Relaxed structures: R3m InSe(0001) on I-42d CuInSe2(101)

8 cells of InSe(0001) on 3 of CuInSe2(101), with [10-10] along [11-1]; the film is strained by +2.0% and −1.5% in the plane and −0.1% along its normal. The learned potential PET-MAD placed the film on the substrate, for up to three pairs of terminations. DFT then relaxed up to 6 Å on each side of the interface, with the rest of the substrate held and the rest of the film rigid, and the same atoms of each slab alone.

The interface (30 Cu, 78 In and 108 Se atoms), relaxed in r2SCAN+rVV10:
216
Lattice="-2.893 6.4874 0 -14.4651 -6.4874 0 0 0 64" pbc="T T F"
Se -13.08 -0.687 7.114
Se -7.294 -0.687 7.114
Se -4.401 5.8 7.114
Se -15.65 -3.128 8.282
Se -9.864 -3.128 8.282
Se -6.971 3.359 8.282
In -14.028 1.174 8.49
In -8.242 1.174 8.49
In -2.456 1.174 8.49
In -11.549 -1.331 9.057
In -5.763 -1.331 9.057
In -2.87 5.156 9.057
Se -13.145 -5.708 10.018
Se -10.252 0.78 10.018
Se -4.466 0.78 10.018
Cu -14.609 -3.773 10.339
Cu -8.823 -3.773 10.339
Cu -5.93 2.715 10.339
Se -13.173 -1.92 11.052
Se -7.387 -1.92 11.052
Se -4.494 4.567 11.052
Cu -14.447 0.029 11.681
Cu -8.661 0.029 11.681
Cu -2.875 0.029 11.681
Se -13.031 1.921 12.209
Se -7.245 1.921 12.209
Se -1.458 1.921 12.209
In -11.572 -2.544 13.003
In -5.786 -2.544 13.003
In -2.893 3.944 13.003
Se -15.737 -0.599 13.651
Se -9.951 -0.599 13.651
Se -4.165 -0.599 13.651
In -14.465 -5.142 14.298
In -11.572 1.345 14.298
In -5.786 1.345 14.298
Se -13.019 -3.12 15.102
Se -7.233 -3.12 15.102
Se -4.34 3.368 15.102
Cu -14.465 -1.253 15.593
Cu -8.679 -1.253 15.593
Cu -2.893 -1.253 15.593
Se -13.193 0.691 16.24
Se -7.407 0.691 16.24
Se -1.621 0.691 16.24
Cu -11.572 -3.852 16.887
Cu -8.679 2.635 16.887
Cu -2.893 2.635 16.887
Se -15.912 -1.986 17.378
Se -10.126 -1.986 17.378
Se -7.233 4.502 17.378
In -14.465 -6.451 18.182
In -11.572 0.037 18.182
In -5.786 0.037 18.182
Se -12.844 -4.506 18.829
Se -9.951 1.981 18.829
Se -4.165 1.981 18.829
In -14.465 -2.562 19.477
In -8.679 -2.562 19.477
In -5.786 3.926 19.477
Se -13.019 -0.54 20.281
Se -7.233 -0.54 20.281
Se -1.447 -0.54 20.281
Cu -11.572 -5.16 20.771
Cu -8.679 1.327 20.771
Cu -2.893 1.327 20.771
Se -10.3 -3.216 21.419
Se -7.407 3.271 21.419
Se -1.621 3.271 21.419
Cu -11.572 -1.272 22.066
Cu -5.786 -1.272 22.066
Cu -2.893 5.216 22.066
Se -15.912 0.595 22.557
Se -10.126 0.595 22.557
Se -4.34 0.595 22.557
In -14.465 -3.87 23.361
In -8.679 -3.87 23.361
In -5.786 2.617 23.361
Se -12.844 -1.926 24.008
Se -7.058 -1.926 24.008
Se -4.165 4.561 24.008
In -14.465 0.018 24.656
In -8.679 0.018 24.656
In -2.893 0.018 24.656
Se -10.126 -4.447 25.459
Se -7.233 2.041 25.459
Se -1.447 2.041 25.459
Cu -11.572 -2.58 25.95
Cu -5.786 -2.58 25.95
Cu -2.893 3.907 25.95
Se -16.086 -0.636 26.598
Se -10.3 -0.636 26.598
Se -4.514 -0.636 26.598
Cu -14.483 -5.198 27.247
Cu -11.519 1.346 27.214
Cu -5.768 1.319 27.226
Se -13.038 -3.331 27.7
Se -4.349 3.191 27.733
Se -10.09 3.195 27.765
In -14.516 -1.364 28.546
In -8.676 -1.288 28.537
In -5.829 5.162 28.573
Se -12.938 0.656 29.044
Se -7.098 0.706 29.136
Se -1.381 0.703 29.149
In -11.648 -3.899 29.836
In -8.714 2.622 29.94
In -3.045 2.612 29.929
Se -10.224 -1.817 30.596
Cu -11.307 0.46 30.644
Cu -14.17 -5.968 30.726
Se -16.027 -1.799 30.65
Se -4.376 -1.778 30.735
Cu -5.443 0.355 30.73
Cu -8.694 -3.296 31.409
Cu -14.445 -3.235 31.45
Se -12.78 -4.652 32.003
Se -9.971 1.739 31.992
Se -4.358 1.958 32.004
Cu -5.707 3.833 32.266
Se -5.535 4.817 34.564
Se -13.146 -2.375 34.73
Se -9.517 -0.793 34.702
Se -5.953 0.806 34.745
Se -12.783 1.656 34.687
Se -2.229 2.435 34.696
Se -16.408 -0.011 34.757
Se -9.139 3.322 34.81
In -3.593 0.51 35.899
In -14.424 -4.323 35.996
In -10.834 -2.698 35.97
In -7.26 -1.068 36.044
In -14.084 -0.25 35.992
In -10.482 1.349 35.958
In -6.831 2.971 36.001
In -3.246 4.537 35.958
In -3.599 0.53 38.734
In -14.445 -4.326 38.773
In -10.836 -2.709 38.761
In -7.229 -1.083 38.796
In -14.089 -0.268 38.77
In -10.478 1.344 38.753
In -6.849 2.976 38.78
In -3.252 4.588 38.76
Se -13.14 -2.411 40.026
Se -9.523 -0.789 40.026
Se -16.394 0.022 40.026
Se -5.907 0.833 40.026
Se -12.778 1.643 40.026
Se -2.291 2.454 40.026
Se -9.162 3.265 40.026
Se -5.545 4.887 40.026
Se -12.179 -4.565 43.135
Se -8.562 -2.943 43.135
Se -15.433 -2.132 43.135
Se -4.946 -1.321 43.135
Se -11.817 -0.51 43.135
Se -1.33 0.301 43.135
Se -8.201 1.112 43.135
Se -4.585 2.734 43.135
In -13.129 -2.428 44.397
In -9.513 -0.806 44.397
In -16.384 0.005 44.397
In -5.897 0.816 44.397
In -12.768 1.627 44.397
In -2.28 2.438 44.397
In -9.151 3.249 44.397
In -5.535 4.871 44.397
In -13.127 -2.436 47.187
In -9.51 -0.814 47.187
In -16.381 -0.003 47.187
In -5.894 0.808 47.187
In -12.765 1.619 47.187
In -2.278 2.43 47.187
In -9.149 3.241 47.187
In -5.532 4.863 47.187
Se -12.175 -4.574 48.452
Se -8.559 -2.952 48.452
Se -15.43 -2.141 48.452
Se -4.943 -1.33 48.452
Se -11.813 -0.519 48.452
Se -1.326 0.292 48.452
Se -8.197 1.103 48.452
Se -4.581 2.725 48.452
Se -14.469 -4.294 51.561
Se -10.853 -2.672 51.561
Se -7.236 -1.051 51.561
Se -14.107 -0.24 51.561
Se -3.62 0.571 51.561
Se -10.491 1.382 51.561
Se -6.875 3.004 51.561
Se -3.259 4.626 51.561
In -12.165 -4.59 52.823
In -8.549 -2.968 52.823
In -15.419 -2.157 52.823
In -4.932 -1.347 52.823
In -11.803 -0.536 52.823
In -1.316 0.275 52.823
In -8.187 1.086 52.823
In -4.571 2.708 52.823
In -12.159 -4.59 55.615
In -8.543 -2.968 55.615
In -15.414 -2.157 55.615
In -4.927 -1.346 55.615
In -11.797 -0.535 55.615
In -1.31 0.276 55.615
In -8.181 1.087 55.615
In -4.565 2.709 55.615
Se -14.462 -4.294 56.883
Se -10.846 -2.672 56.883
Se -7.23 -1.051 56.883
Se -14.101 -0.24 56.883
Se -3.613 0.571 56.883
Se -10.484 1.382 56.883
Se -6.868 3.004 56.883
Se -3.252 4.626 56.883

The strained slab of R3m InSe(0001) alone (48 In and 48 Se atoms), relaxed in r2SCAN+rVV10:
96
Lattice="-2.893 6.4874 0 -14.4651 -6.4874 0 0 0 35.84" pbc="T T F"
Se -13.14 -2.411 6.833
Se -9.524 -0.791 6.83
Se -16.396 0.021 6.832
Se -5.909 0.831 6.832
Se -12.779 1.643 6.833
Se -2.292 2.453 6.833
Se -9.163 3.264 6.832
Se -5.548 4.886 6.832
In -14.454 -4.328 8.1
In -10.838 -2.707 8.1
In -7.221 -1.085 8.1
In -14.092 -0.273 8.099
In -3.606 0.537 8.1
In -10.475 1.347 8.099
In -6.86 2.97 8.1
In -3.244 4.591 8.1
In -14.461 -4.328 10.894
In -10.845 -2.706 10.894
In -7.229 -1.084 10.893
In -14.1 -0.273 10.893
In -3.613 0.537 10.894
In -10.484 1.348 10.893
In -6.868 2.969 10.893
In -3.251 4.592 10.893
Se -13.15 -2.41 12.154
Se -9.534 -0.788 12.154
Se -16.404 0.023 12.154
Se -5.917 0.834 12.154
Se -12.788 1.645 12.154
Se -2.301 2.456 12.154
Se -9.172 3.267 12.154
Se -5.556 4.888 12.154
Se -12.189 -4.563 15.263
Se -8.573 -2.941 15.263
Se -15.444 -2.13 15.263
Se -4.957 -1.32 15.263
Se -11.827 -0.509 15.263
Se -1.34 0.302 15.263
Se -8.211 1.113 15.263
Se -4.595 2.735 15.263
In -13.14 -2.427 16.525
In -9.523 -0.805 16.525
In -16.394 0.006 16.525
In -5.907 0.817 16.525
In -12.778 1.628 16.525
In -2.291 2.439 16.525
In -9.162 3.25 16.525
In -5.545 4.872 16.525
In -13.137 -2.434 19.315
In -9.521 -0.812 19.315
In -16.392 -0.002 19.315
In -5.904 0.809 19.315
In -12.775 1.62 19.315
In -2.288 2.431 19.315
In -9.159 3.242 19.315
In -5.543 4.864 19.315
Se -12.186 -4.572 20.58
Se -8.569 -2.95 20.58
Se -15.44 -2.14 20.58
Se -4.953 -1.329 20.58
Se -11.824 -0.518 20.58
Se -1.337 0.293 20.58
Se -8.208 1.104 20.58
Se -4.591 2.726 20.58
Se -14.479 -4.293 23.689
Se -10.863 -2.671 23.689
Se -7.247 -1.049 23.689
Se -14.118 -0.238 23.689
Se -3.631 0.573 23.689
Se -10.502 1.384 23.689
Se -6.885 3.005 23.689
Se -3.269 4.627 23.689
In -12.175 -4.589 24.951
In -8.559 -2.967 24.951
In -15.43 -2.156 24.951
In -4.943 -1.345 24.951
In -11.814 -0.534 24.951
In -1.326 0.277 24.951
In -8.197 1.088 24.951
In -4.581 2.709 24.951
In -12.169 -4.588 27.743
In -8.553 -2.967 27.743
In -15.424 -2.156 27.743
In -4.937 -1.345 27.743
In -11.808 -0.534 27.743
In -1.321 0.277 27.743
In -8.192 1.088 27.743
In -4.575 2.71 27.743
Se -14.473 -4.293 29.011
Se -10.856 -2.671 29.011
Se -7.24 -1.049 29.011
Se -14.111 -0.238 29.011
Se -3.624 0.573 29.011
Se -10.495 1.383 29.011
Se -6.878 3.005 29.011
Se -3.262 4.627 29.011
